Relaxed structures from a DFT study of one Re atom on free-standing monolayer 1H-MoS2 with one S vacancy in the upper face

They can include metastable forms and reference structures, such as a clean host or a free molecule. Learned potentials proposed many of the starting structures, and made any amorphous part.

A slab (Mo27ReS53, net moment 5 μB), relaxed in r2SCAN+rVV10:
81
Lattice="14.2758 8.2421 0 -14.2758 8.2421 0 0 0 17" pbc="T T F"
S 14.222 8.27 6.722
S -1.611 2.781 6.768
S 1.566 2.807 6.755
S 4.735 2.76 6.831
S -6.364 5.503 6.85
S -3.199 5.507 6.841
S -0.025 5.536 6.819
S 3.153 5.518 6.839
S 6.311 5.506 6.847
S 9.466 5.491 6.819
S -11.103 8.24 6.764
S 11.059 8.241 6.768
S -7.955 8.252 6.843
S -1.616 8.261 6.847
S 1.566 8.265 6.848
S 7.904 8.254 6.841
S -6.377 10.991 6.848
S -3.205 10.99 6.839
S -0.026 10.998 6.831
S 3.149 11 6.843
S 6.325 10.996 6.849
S 9.489 11.002 6.829
S -1.651 13.72 6.756
S 1.585 13.732 6.764
S 4.753 13.736 6.824
S -4.787 8.248 6.857
S 4.736 8.259 6.857
Re 12.664 9.17 8.25
Mo 1.539 0.932 8.252
Mo -0.02 3.673 8.336
Mo 11.081 6.418 8.336
Mo -0.04 14.68 8.252
Mo 3.139 14.668 8.342
Mo -3.182 3.655 8.372
Mo 3.138 3.668 8.373
Mo 6.313 3.671 8.4
Mo -7.959 6.42 8.397
Mo -4.779 6.412 8.409
Mo -1.61 6.42 8.394
Mo 1.56 6.424 8.393
Mo 4.731 6.423 8.408
Mo 7.908 6.421 8.394
Mo -9.565 9.167 8.377
Mo -6.378 9.164 8.409
Mo -3.2 9.171 8.408
Mo -0.026 9.177 8.4
Mo 3.147 9.178 8.409
Mo 6.33 9.17 8.409
Mo 9.517 9.165 8.373
Mo -4.786 11.916 8.393
Mo -1.611 11.928 8.373
Mo 1.551 11.936 8.377
Mo 4.734 11.92 8.397
Mo 7.913 11.912 8.402
S -1.541 2.643 9.872
S 1.508 2.678 9.889
S 4.71 2.748 9.941
S -3.18 5.475 9.949
S -0.025 5.48 9.93
S 3.135 5.488 9.949
S 9.515 5.518 9.93
S -11.248 8.253 9.888
S 7.941 8.253 9.949
S 11.213 8.251 9.871
S -3.188 11.021 9.949
S -0.028 11.026 9.941
S 9.517 10.986 9.942
S -1.568 13.835 9.889
S 4.707 13.763 9.934
S 1.501 13.851 9.887
S -6.373 5.502 9.961
S 6.322 5.505 9.958
S -4.786 8.249 9.965
S -7.988 8.253 9.951
S -1.609 8.252 9.958
S 1.558 8.255 9.958
S 4.736 8.257 9.965
S -6.373 11.002 9.958
S 3.131 11.028 9.951
S 6.322 11.005 9.961
Mo 14.244 8.257 10.278

A slab (Mo27ReS53, net moment 1 μB), relaxed in r2SCAN+rVV10:
81
Lattice="14.2758 8.2421 0 -14.2758 8.2421 0 0 0 17" pbc="T T F"
S -1.605 2.788 6.826
S 1.576 2.788 6.826
S -11.085 8.233 6.826
S 11.056 8.233 6.826
S 14.261 8.247 6.788
S -1.629 13.72 6.826
S 1.6 13.72 6.826
S 4.745 2.754 6.886
S -6.351 5.499 6.898
S -3.19 5.506 6.893
S -0.015 5.525 6.879
S 3.16 5.507 6.893
S 6.322 5.499 6.898
S 9.481 5.487 6.879
S -7.939 8.247 6.893
S -4.773 8.247 6.905
S 4.744 8.247 6.905
S 7.909 8.247 6.893
S -1.604 8.255 6.898
S 1.574 8.255 6.898
S -6.365 10.989 6.898
S -3.192 10.989 6.893
S -0.015 10.993 6.886
S 3.162 10.989 6.893
S 6.335 10.989 6.898
S 9.501 10.996 6.886
S 4.766 13.73 6.879
Mo 1.572 0.921 8.335
Mo 12.674 9.163 8.335
Mo -0.015 14.656 8.335
Mo -3.178 3.662 8.433
Mo -0.015 3.668 8.403
Mo 3.149 3.662 8.433
Mo -7.943 6.414 8.448
Mo -1.601 6.418 8.448
Mo 1.571 6.418 8.448
Mo 7.914 6.414 8.448
Mo 11.09 6.416 8.403
Mo -9.542 9.159 8.432
Mo 9.513 9.159 8.432
Mo -4.776 11.909 8.448
Mo -1.599 11.921 8.432
Mo 1.57 11.921 8.432
Mo 4.747 11.909 8.448
Mo 3.157 14.658 8.403
Mo 6.325 3.666 8.453
Mo -4.77 6.414 8.459
Mo 4.74 6.414 8.459
Mo -6.363 9.162 8.459
Mo -3.187 9.167 8.459
Mo -0.015 9.168 8.453
Mo 3.157 9.167 8.459
Mo 6.334 9.162 8.458
Mo 7.921 11.908 8.453
S -1.557 2.691 9.956
S 1.528 2.692 9.956
S 4.728 2.744 9.995
S -6.36 5.498 10.01
S -3.177 5.484 10.004
S -0.015 5.482 9.988
S 3.147 5.484 10.004
S 6.331 5.498 10.01
S 9.518 5.509 9.988
S -11.193 8.24 9.956
S -7.965 8.247 10.004
S -4.773 8.248 10.015
S -1.599 8.248 10.011
S 1.569 8.248 10.011
S 4.744 8.248 10.015
S 7.935 8.246 10.004
S 11.164 8.24 9.956
S -6.362 10.997 10.01
S -3.179 11.012 10.004
S -0.015 11.012 9.995
S 3.149 11.012 10.004
S 6.332 10.997 10.01
S 9.518 10.986 9.995
S -1.569 13.81 9.956
S 1.54 13.81 9.956
S 4.729 13.751 9.988
Re 14.261 8.247 10.212

A slab (Mo27ReS53, net moment 3 μB), relaxed in r2SCAN+rVV10:
81
Lattice="14.2758 8.2421 0 -14.2758 8.2421 0 0 0 17" pbc="T T F"
S 0.001 16.181 5.879
Re 0.004 0.801 7.672
S -1.539 2.691 7.816
S 1.545 2.691 7.817
S -9.493 5.506 7.943
S -3.171 5.481 7.934
S 0.003 5.495 7.916
S 3.177 5.48 7.934
S 9.499 5.506 7.942
S -10.999 8.261 7.929
S -1.579 8.261 7.931
S 1.585 8.26 7.931
S 11.005 8.261 7.928
S -3.15 11.037 7.936
S 0.003 11.044 7.922
S 3.156 11.037 7.937
S -1.545 13.861 7.896
S 1.552 13.86 7.897
S -6.335 5.504 7.954
S 6.341 5.504 7.953
S -7.894 8.253 7.966
S -4.736 8.262 7.951
S 4.742 8.261 7.951
S 7.9 8.253 7.965
S -9.484 10.98 7.96
S -6.334 10.998 7.958
S 6.34 10.998 7.958
S 9.49 10.98 7.959
Mo 0.003 3.625 9.44
Mo 0.003 14.927 9.377
Mo -3.168 3.63 9.48
Mo 3.174 3.63 9.48
Mo -6.346 3.675 9.513
Mo 6.353 3.675 9.513
Mo -11.09 6.449 9.477
Mo -7.911 6.421 9.515
Mo -4.738 6.417 9.499
Mo -1.576 6.404 9.476
Mo 1.582 6.404 9.476
Mo 4.744 6.416 9.499
Mo 7.917 6.421 9.515
Mo 11.097 6.45 9.476
Mo -12.541 9.112 9.487
Mo 12.548 9.112 9.485
Mo -9.469 9.16 9.539
Mo -6.315 9.169 9.518
Mo -3.146 9.191 9.493
Mo 0.003 9.192 9.48
Mo 3.152 9.191 9.493
Mo 6.321 9.168 9.518
Mo 9.475 9.16 9.538
Mo -4.746 11.926 9.5
Mo 4.752 11.926 9.5
Mo -1.556 11.992 9.47
Mo 1.562 11.992 9.47
S -1.564 2.688 11.018
S 1.57 2.688 11.019
S -9.526 5.507 11.05
S -3.151 5.469 11.036
S 0.003 5.457 11.014
S 3.157 5.469 11.036
S 9.533 5.508 11.049
S -1.566 8.252 11.036
S 1.572 8.251 11.036
S -3.126 11.049 11.04
S 3.132 11.049 11.04
S 0.003 11.056 11.027
S -1.495 13.918 10.979
S 1.501 13.918 10.979
S -4.749 2.767 11.067
S 4.755 2.767 11.068
S -6.324 5.508 11.067
S 6.33 5.508 11.067
S -11.063 8.193 11.121
S -7.886 8.242 11.087
S 7.893 8.242 11.086
S 11.07 8.193 11.12
S -4.714 8.256 11.059
S 4.72 8.256 11.059
S -6.323 11.008 11.067
S 6.329 11.008 11.067

A slab (Mo27ReS53, net moment 3 μB), relaxed in r2SCAN+rVV10:
81
Lattice="14.2758 8.2421 0 -14.2758 8.2421 0 0 0 17" pbc="T T F"
S -2.189 2.574 6.603
S 2.198 2.574 6.604
S 0.005 0.14 6.78
S -10.933 8.16 6.915
S 10.941 8.16 6.915
S -1.569 13.744 6.937
S 1.579 13.744 6.936
Re 0.004 2.781 7.043
S 0.005 10.966 7.029
S -4.803 13.7 7.042
S 4.813 13.699 7.042
S -6.336 5.486 7.108
S -3.183 5.491 7.106
S 3.192 5.492 7.106
S 6.345 5.486 7.109
S -7.859 8.224 7.078
S -4.74 8.229 7.104
S -1.579 8.195 7.104
S 1.588 8.195 7.104
S 4.749 8.229 7.104
S 7.869 8.224 7.078
S -9.365 10.996 7.09
S -6.309 10.969 7.1
S -3.16 10.98 7.055
S 3.169 10.979 7.055
S 6.319 10.969 7.1
S 9.374 10.996 7.091
S 0.005 5.246 7.234
Mo -12.554 9.145 8.296
Mo 12.563 9.145 8.295
Mo 0.006 14.796 8.396
Mo -3.167 14.647 8.517
Mo 3.177 14.647 8.517
Mo -3.25 3.627 8.599
Mo 3.26 3.627 8.599
Mo -7.923 6.405 8.641
Mo 7.932 6.405 8.641
Mo -9.468 9.13 8.597
Mo 9.477 9.13 8.598
Mo -3.152 9.169 8.639
Mo 0.005 9.159 8.628
Mo 3.162 9.168 8.639
Mo -4.728 11.901 8.629
Mo -1.556 11.942 8.561
Mo 1.565 11.942 8.561
Mo 4.738 11.901 8.628
Mo -4.753 6.403 8.668
Mo -1.6 6.381 8.688
Mo 1.609 6.381 8.688
Mo 4.762 6.403 8.668
Mo -6.314 9.147 8.664
Mo 6.323 9.146 8.664
Mo -7.868 11.898 8.673
Mo 7.877 11.898 8.673
Mo 0.005 3.727 9.118
S -11.185 8.223 10.045
S 11.194 8.223 10.045
S -1.494 13.882 10.034
S 1.504 13.883 10.034
S 0.005 11.04 10.14
S -1.686 2.539 10.155
S 1.696 2.539 10.156
S -3.188 5.441 10.212
S 3.197 5.442 10.212
S -6.359 5.498 10.223
S 6.369 5.497 10.223
S -7.931 8.23 10.202
S -4.724 8.246 10.217
S 4.733 8.246 10.217
S 7.94 8.229 10.202
S -1.585 8.267 10.199
S 1.594 8.267 10.2
S -9.475 10.952 10.185
S -6.284 10.984 10.222
S -3.109 11.036 10.166
S 3.118 11.036 10.166
S 6.293 10.984 10.222
S 9.484 10.952 10.185
S -4.697 13.754 10.15
S 4.707 13.754 10.15
S 0.005 5.714 10.397
